Relaxed surfaces of HoPd2Al3 (P6/mmm)

Miller indices refer to the conventional cell with roughly a = 5.4 Å, c = 4.2 Å. A slab's termination, or an adsorbate's site, needn't be the most stable one. Unless it was free, the lattice is the bulk crystal's, which may come from another functional.

A (10-10) slab (6 Al, 2 Ho and 4 Pd atoms), relaxed in r2SCAN with the first 6 atoms held:
12
Lattice="4.2049 0 0 0 5.3354 0 0 0 23.0409" pbc="T T F"
Pd 0 0 6.768
Al 2.102 1.329 7.126
Al 2.102 4.007 7.126
Pd 0 2.668 7.842
Ho 0 0 9.5
Al 2.102 2.668 9.5
Pd 0 2.668 10.996
Al 2.102 1.331 11.834
Al 2.102 4.005 11.834
Pd 0 0 12.53
Ho 0 2.668 13.894
Al 2.102 0 14.182

A (10-10) slab (6 Al, 2 Ho and 4 Pd atoms), relaxed in r2SCAN with the first 6 atoms held:
12
Lattice="4.2049 0 0 0 5.3354 0 0 0 23.0409" pbc="T T F"
Al 2.102 0 6.373
Ho 0 2.668 6.638
Pd 0 0 8.009
Al 2.102 1.334 8.73
Al 2.102 4.002 8.73
Pd 0 2.668 9.5
Ho 0 0 10.989
Al 2.102 2.668 11.073
Pd 0 2.668 12.701
Al 2.102 1.328 13.427
Al 2.102 4.008 13.427
Pd 0 0 13.74

A (10-10) slab with CO added as an adsorbate (12 Al, 1 C, 4 Ho, 1 O and 8 Pd atoms), relaxed in r2SCAN with the first 12 atoms held:
26
Lattice="4.2049 5.3354 0 -4.2049 5.3354 0 0 0 23.0409" pbc="T T F"
Pd 0 0 6.768
Pd 0 5.335 6.768
Al -2.102 4.007 7.126
Al 2.102 4.007 7.126
Al -2.102 6.664 7.126
Al 2.102 6.664 7.126
Pd 0 2.668 7.842
Pd 0 8.003 7.842
Ho 0 0 9.5
Al -2.102 2.668 9.5
Al 2.102 2.668 9.5
Ho 0 5.335 9.5
Pd -0.035 2.699 11.043
Pd 0.035 8.034 11.043
Al 2.102 6.544 11.594
Al -2.102 6.633 11.838
Al 2.102 3.945 11.852
Al -2.102 3.873 12.069
Pd -0.035 0.068 12.577
Pd 0.035 5.403 12.577
Ho 0.11 2.69 14.014
Ho -0.11 8.026 14.014
C -2.102 3.352 14.12
Al 2.102 5.527 14.177
Al -2.102 5.343 14.381
O 2.102 7.374 14.775

A (10-10) slab with CO added as an adsorbate (12 Al, 1 C, 4 Ho, 1 O and 8 Pd atoms), relaxed in r2SCAN with the first 12 atoms held:
26
Lattice="4.2049 5.3354 0 -4.2049 5.3354 0 0 0 23.0409" pbc="T T F"
Pd 0 0 6.768
Pd 0 5.335 6.768
Al -2.102 4.007 7.126
Al 2.102 4.007 7.126
Al -2.102 6.664 7.126
Al 2.102 6.664 7.126
Pd 0 2.668 7.842
Pd 0 8.003 7.842
Ho 0 0 9.5
Al -2.102 2.668 9.5
Al 2.102 2.668 9.5
Ho 0 5.335 9.5
Pd -0.009 2.663 10.999
Pd 0.011 7.989 11.05
Al 2.057 4.009 11.818
Al -2.068 6.651 11.785
Al -2.053 4.008 11.869
Al 2.05 6.689 11.92
Pd 0 10.668 12.36
Pd -0.029 5.307 12.822
Ho 0.076 2.464 13.955
Ho -0.084 8.202 14.01
Al 2.168 5.301 14.272
Al -2.152 5.567 14.321
C -0.054 0.11 14.665
O -3.358 4.466 15.27
